Relaxed point defects in GeSe2 (Fdd2)

Each is one defect in a periodic cell, named by the atoms that it adds and removes. Nearby atoms may have rearranged, and its site needn't be the most stable one. Unless it was free, the lattice is the bulk crystal's, which may come from another functional.

Mn in place of one Ge atom (Ge17MnSe36, charge +3), loosely relaxed in r2SCAN+rVV10:
54
Lattice="12.3823 0 0 6.1911 0 -10.7439 6.1911 11.8356 0" pbc="T T T"
Mn 20.112 3.339 -10.676
Ge 12.471 11.789 -10.682
Se 11.278 6.253 -10.122
Se 19.738 5.403 -9.969
Se 17.903 8.631 -9.499
Se 6.844 1.852 -9.277
Se 13.042 3.117 -9.349
Se 11.954 9.947 -9.263
Ge 20.153 9.235 -9.086
Ge 10.778 2.731 -8.771
Ge 9.38 5.991 -8.716
Se 20.459 11.523 -8.556
Se 10.256 0.504 -8.226
Se 14.837 9.051 -7.681
Se 16.203 2.884 -7.564
Se 8.72 7.833 -7.399
Ge 17.102 8.51 -7.269
Ge 12.355 0.015 -7.167
Se 9.948 4.283 -7.168
Ge 13.909 3.3 -7.142
Se 17.457 6.258 -6.59
Se 13.418 5.476 -6.356
Se 11.739 8.592 -5.913
Se 6.887 2.999 -5.769
Se 18.138 9.998 -5.734
Se 12.921 1.752 -5.631
Ge 13.984 9.193 -5.472
Ge 4.585 2.598 -5.336
Ge 15.485 5.915 -5.277
Se 14.235 11.48 -4.908
Se 4.047 0.415 -4.617
Se 8.654 8.975 -4.112
Se 9.954 2.769 -3.91
Se 15.015 7.773 -3.866
Se 16.052 4.155 -3.771
Ge 10.926 8.46 -3.693
Ge 7.642 3.244 -3.529
Ge 12.303 11.796 -3.53
Se 11.229 6.215 -2.993
Se 7.195 5.459 -2.835
Se 17.925 8.706 -2.333
Se 11.928 9.922 -2.112
Se 6.649 1.706 -1.993
Se 13.121 3.082 -1.953
Ge 7.822 9.195 -1.91
Ge 10.707 2.663 -1.671
Ge 9.236 5.917 -1.71
Se 8.168 11.476 -1.327
Se 10.344 0.471 -0.851
Se 14.827 8.968 -0.531
Se 3.703 3.208 -0.274
Se 8.766 7.756 -0.276
Se 9.782 4.2 -0.142
Ge 4.728 8.515 -0.128

Mn in place of one Ge atom (Ge17MnSe36, charge +1, atomic moments summing to 2.2 μB), loosely relaxed in r2SCAN+rVV10:
54
Lattice="12.3823 0 0 6.1911 0 -10.7439 6.1911 11.8356 0" pbc="T T T"
Ge 12.387 11.819 -10.721
Mn 20.083 3.314 -10.645
Se 11.323 6.33 -10.108
Se 19.747 5.463 -9.978
Se 13.082 3.089 -9.408
Se 17.873 8.698 -9.431
Se 11.937 9.964 -9.306
Se 6.863 1.73 -9.209
Ge 20.143 9.216 -9.048
Ge 10.815 2.713 -8.85
Ge 9.396 5.975 -8.781
Se 20.499 11.46 -8.419
Se 10.292 0.512 -8.215
Se 16.251 2.834 -7.624
Se 14.827 8.956 -7.608
Se 8.75 7.791 -7.405
Ge 13.97 3.279 -7.205
Se 9.981 4.267 -7.244
Ge 17.107 8.529 -7.192
Ge 12.361 0.027 -7.113
Se 13.552 5.49 -6.525
Se 17.591 6.367 -6.365
Se 11.72 8.734 -5.898
Se 6.935 3.029 -5.768
Se 12.973 1.79 -5.635
Se 18.025 10.083 -5.641
Ge 4.644 2.576 -5.4
Ge 13.991 9.159 -5.397
Ge 15.533 5.881 -5.273
Se 4.189 0.371 -4.704
Se 14.426 11.352 -4.634
Se 8.565 9.015 -4.179
Se 9.963 2.826 -3.889
Se 16.031 4.059 -3.823
Se 14.875 7.628 -3.802
Ge 10.831 8.506 -3.715
Ge 7.657 3.223 -3.517
Ge 12.378 11.744 -3.495
Se 11.133 6.234 -3.143
Se 7.144 5.396 -2.74
Se 17.834 8.702 -2.375
Se 11.777 9.935 -2.071
Se 6.68 1.684 -1.979
Se 13.063 3.074 -2.047
Ge 7.726 9.231 -1.983
Ge 10.741 2.689 -1.653
Ge 9.231 5.936 -1.747
Se 8.038 11.513 -1.428
Se 10.244 0.537 -0.815
Se 14.776 8.971 -0.515
Se 8.751 7.815 -0.372
Se 3.751 3.149 -0.312
Se 9.872 4.292 -0.136
Ge 4.688 8.54 -0.147

Mn in place of one Ge atom (Ge17MnSe36, charge -1, atomic moments summing to 3.7 μB), loosely relaxed in r2SCAN+rVV10:
54
Lattice="12.3823 0 0 6.1911 0 -10.7439 6.1911 11.8356 0" pbc="T T T"
Mn 6.196 0.003 -10.621
Se 19.678 5.548 -10.136
Se 11.277 6.288 -10.135
Se 13.081 3.046 -9.441
Se 17.871 8.787 -9.444
Se 6.813 1.866 -9.181
Se 11.747 9.98 -9.189
Ge 10.788 2.642 -9.019
Ge 20.164 9.192 -9.021
Ge 9.287 5.917 -8.912
Se 10.351 0.453 -8.244
Se 20.601 11.381 -8.246
Se 16.213 2.826 -7.665
Se 14.74 9.004 -7.668
Se 9.861 4.146 -7.425
Se 8.712 7.689 -7.426
Ge 13.925 3.266 -7.239
Ge 17.03 8.567 -7.241
Ge 18.571 11.833 -7.096
Se 13.467 5.475 -6.526
Se 17.488 6.36 -6.522
Se 6.941 3.071 -5.848
Se 11.637 8.769 -5.849
Se 12.983 1.777 -5.636
Se 17.97 10.053 -5.634
Ge 4.652 2.63 -5.449
Ge 13.927 9.2 -5.448
Ge 15.476 5.917 -5.339
Se 4.178 0.429 -4.727
Se 14.402 11.397 -4.715
Se 8.577 9.069 -3.951
Se 10 2.759 -3.946
Se 16.053 4.131 -3.875
Se 14.901 7.699 -3.87
Ge 7.724 3.271 -3.616
Ge 10.855 8.569 -3.617
Ge 6.192 0 -3.536
Se 7.282 5.483 -2.92
Se 11.291 6.358 -2.912
Se 13.01 3.057 -2.217
Se 17.941 8.778 -2.223
Se 6.702 1.791 -2.066
Se 11.871 10.05 -2.062
Ge 10.743 2.583 -1.682
Ge 9.285 5.917 -1.712
Ge 7.826 9.251 -1.689
Se 8.365 11.315 -0.762
Se 10.209 0.522 -0.738
Se 3.79 2.845 -0.488
Se 14.781 8.987 -0.489
Se 9.856 4.212 -0.185
Se 8.713 7.625 -0.189
Ge 13.887 3.3 -0.024
Ge 4.685 8.535 -0.028

Mn in place of one Ge atom (Ge17MnSe36, charge -3, atomic moments summing to 2.5 μB), relaxed in r2SCAN+rVV10:
54
Lattice="12.3823 0 0 6.1911 0 -10.7439 6.1911 11.8356 0" pbc="T T T"
Mn 6.2 0.011 -10.685
Se 19.692 5.601 -10.238
Se 11.283 6.258 -10.198
Se 12.973 2.867 -9.341
Se 17.974 8.97 -9.332
Se 6.671 1.926 -9.245
Se 11.902 9.936 -9.246
Ge 9.285 5.924 -8.97
Ge 20.316 9.29 -8.955
Ge 10.632 2.553 -8.945
Se 9.969 0.533 -8.054
Se 20.977 11.311 -8.066
Se 16.156 2.846 -7.633
Se 14.798 8.983 -7.629
Se 9.782 4.198 -7.44
Se 8.766 7.645 -7.441
Ge 12.377 0 -7.241
Ge 13.843 3.188 -7.144
Ge 17.108 8.637 -7.134
Se 13.482 5.472 -6.554
Se 17.493 6.36 -6.539
Se 6.914 3.045 -5.862
Se 11.662 8.772 -5.873
Se 12.969 1.708 -5.543
Se 17.984 10.126 -5.544
Ge 4.616 2.609 -5.424
Ge 13.956 9.207 -5.419
Ge 15.48 5.92 -5.345
Se 4.177 0.384 -4.699
Se 14.396 11.431 -4.697
Se 9.983 2.749 -4.001
Se 8.588 9.072 -4.015
Se 16.031 4.16 -3.854
Se 14.919 7.665 -3.84
Ge 7.71 3.282 -3.633
Ge 10.862 8.545 -3.645
Ge 12.38 11.821 -3.505
Se 7.289 5.525 -2.957
Se 11.272 6.303 -2.965
Se 12.998 3.055 -2.275
Se 17.954 8.786 -2.277
Se 6.672 1.797 -2.058
Se 11.895 10.013 -2.054
Ge 10.729 2.552 -1.728
Ge 9.283 5.913 -1.722
Ge 7.843 9.29 -1.742
Se 10.202 0.472 -0.795
Se 8.375 11.375 -0.827
Se 3.764 2.863 -0.462
Se 14.82 8.979 -0.465
Se 9.801 4.177 -0.218
Se 8.776 7.663 -0.233
Ge 13.845 3.319 -0.07
Ge 4.738 8.529 -0.065

Mn in place of one Ge atom (Ge17MnSe36, charge -2, atomic moments summing to 4.5 μB), relaxed in r2SCAN+rVV10:
54
Lattice="12.3823 0 0 6.1911 0 -10.7439 6.1911 11.8356 0" pbc="T T T"
Ge 20.015 3.258 -10.66
Ge 10.936 8.577 -10.663
Mn 12.38 11.834 -10.557
Se 19.67 5.549 -10.111
Se 11.276 6.283 -10.125
Se 13.06 3.019 -9.442
Se 17.895 8.809 -9.442
Se 6.845 1.871 -9.008
Ge 10.769 2.635 -8.985
Ge 20.187 9.197 -8.993
Se 11.725 9.96 -9.009
Ge 9.286 5.918 -8.904
Se 10.335 0.445 -8.205
Se 20.612 11.388 -8.213
Se 16.211 2.825 -7.699
Se 14.742 9.01 -7.703
Se 9.886 4.171 -7.394
Se 8.693 7.67 -7.397
Ge 13.922 3.254 -7.247
Ge 17.029 8.57 -7.249
Ge 12.381 0.002 -7.078
Se 17.485 6.351 -6.553
Se 13.465 5.473 -6.549
Se 6.943 3.099 -5.856
Se 11.633 8.744 -5.855
Se 12.994 1.783 -5.615
Se 17.965 10.047 -5.626
Ge 4.658 2.627 -5.484
Ge 13.921 9.205 -5.484
Ge 15.474 5.921 -5.361
Se 4.188 0.417 -4.779
Se 14.391 11.41 -4.765
Se 9.997 2.833 -4.003
Se 8.579 8.999 -4.004
Se 16.037 4.119 -3.911
Se 14.917 7.717 -3.901
Ge 6.191 0.001 -3.56
Ge 7.723 3.294 -3.625
Ge 10.853 8.544 -3.624
Se 7.272 5.496 -2.9
Se 11.305 6.343 -2.895
Se 17.947 8.768 -2.152
Se 6.67 1.804 -2.097
Se 13.011 3.071 -2.149
Se 11.897 10.039 -2.094
Ge 10.73 2.515 -1.74
Ge 9.287 5.92 -1.697
Ge 7.845 9.321 -1.741
Se 10.188 0.454 -0.946
Se 8.381 11.383 -0.947
Se 3.741 2.848 -0.43
Se 14.831 8.985 -0.441
Se 9.821 4.154 -0.231
Se 8.752 7.684 -0.228

Mn in place of one Ge atom (Ge17MnSe36, atomic moments summing to 2.9 μB), loosely relaxed in r2SCAN+rVV10:
54
Lattice="12.3823 0 0 6.1911 0 -10.7439 6.1911 11.8356 0" pbc="T T T"
Mn 12.381 11.833 -10.539
Se 19.665 5.512 -10.086
Se 11.282 6.319 -10.097
Se 13.113 3.072 -9.427
Se 17.84 8.763 -9.429
Se 6.911 1.81 -9.248
Se 11.657 10.019 -9.25
Ge 10.825 2.641 -9.013
Ge 20.129 9.193 -9.019
Ge 9.285 5.919 -8.881
Se 10.357 0.45 -8.266
Se 20.591 11.385 -8.272
Se 16.224 2.83 -7.631
Se 14.73 9.004 -7.627
Se 9.87 4.134 -7.425
Se 8.705 7.707 -7.425
Ge 13.935 3.267 -7.215
Ge 17.021 8.566 -7.216
Ge 12.38 0.001 -7.106
Se 13.469 5.462 -6.48
Se 17.487 6.372 -6.478
Se 6.935 3.06 -5.83
Se 11.644 8.78 -5.822
Se 12.987 1.764 -5.631
Se 17.971 10.069 -5.634
Ge 4.647 2.636 -5.411
Ge 13.932 9.194 -5.403
Ge 15.477 5.916 -5.3
Se 4.174 0.45 -4.654
Se 14.408 11.374 -4.632
Se 10.015 2.765 -3.993
Se 8.562 9.066 -3.993
Se 16.085 4.148 -3.832
Se 14.873 7.679 -3.826
Ge 7.735 3.259 -3.606
Ge 10.842 8.58 -3.598
Ge 6.191 0.002 -3.48
Se 7.285 5.465 -2.89
Se 11.293 6.376 -2.877
Se 13.098 3.131 -2.287
Se 17.858 8.706 -2.29
Se 6.784 1.772 -2.013
Se 11.779 10.076 -2.005
Ge 10.848 2.622 -1.774
Ge 7.724 9.213 -1.775
Ge 9.286 5.917 -1.697
Se 10.408 0.434 -0.919
Se 8.164 11.401 -0.918
Se 3.854 2.855 -0.5
Se 14.715 8.981 -0.508
Se 9.888 4.151 -0.216
Se 8.682 7.684 -0.216
Ge 13.962 3.329 -0.088
Ge 4.605 8.505 -0.094

Mn in place of one Ge atom (Ge17MnSe36, charge +2, atomic moments summing to 1.5 μB), loosely relaxed in r2SCAN+rVV10:
54
Lattice="12.3823 0 0 6.1911 0 -10.7439 6.1911 11.8356 0" pbc="T T T"
Mn 20.071 3.321 -10.677
Ge 12.406 11.802 -10.7
Se 11.343 6.321 -10.098
Se 19.766 5.483 -10.035
Se 17.886 8.678 -9.505
Se 13.046 3.1 -9.362
Se 6.758 1.792 -9.237
Se 11.9 9.99 -9.247
Ge 20.144 9.234 -9.075
Ge 10.772 2.7 -8.833
Ge 9.395 5.98 -8.792
Se 20.47 11.508 -8.514
Se 10.268 0.493 -8.192
Se 14.818 9.017 -7.692
Se 16.191 2.855 -7.569
Se 8.732 7.803 -7.425
Ge 17.09 8.51 -7.28
Se 9.914 4.26 -7.246
Ge 12.358 0.005 -7.137
Ge 13.904 3.282 -7.148
Se 17.488 6.287 -6.572
Se 13.448 5.469 -6.39
Se 11.712 8.643 -5.924
Se 6.89 3.012 -5.753
Se 18.092 9.995 -5.715
Se 12.947 1.736 -5.612
Ge 13.976 9.186 -5.483
Ge 4.59 2.597 -5.346
Ge 15.509 5.907 -5.293
Se 14.288 11.454 -4.888
Se 4.091 0.412 -4.602
Se 8.612 8.998 -4.126
Se 9.969 2.827 -3.929
Se 14.984 7.749 -3.879
Se 16.056 4.147 -3.786
Ge 10.887 8.491 -3.712
Ge 7.665 3.234 -3.521
Ge 12.345 11.774 -3.533
Se 11.207 6.236 -3.042
Se 7.182 5.431 -2.781
Se 17.9 8.724 -2.332
Se 13.078 3.071 -2.093
Se 11.888 9.926 -2.109
Se 6.717 1.669 -1.991
Ge 7.795 9.214 -1.918
Ge 10.763 2.661 -1.698
Ge 9.247 5.91 -1.715
Se 8.142 11.482 -1.298
Se 10.294 0.483 -0.901
Se 14.817 8.968 -0.522
Se 3.741 3.104 -0.315
Se 8.769 7.765 -0.305
Se 9.85 4.213 -0.152
Ge 4.725 8.538 -0.114
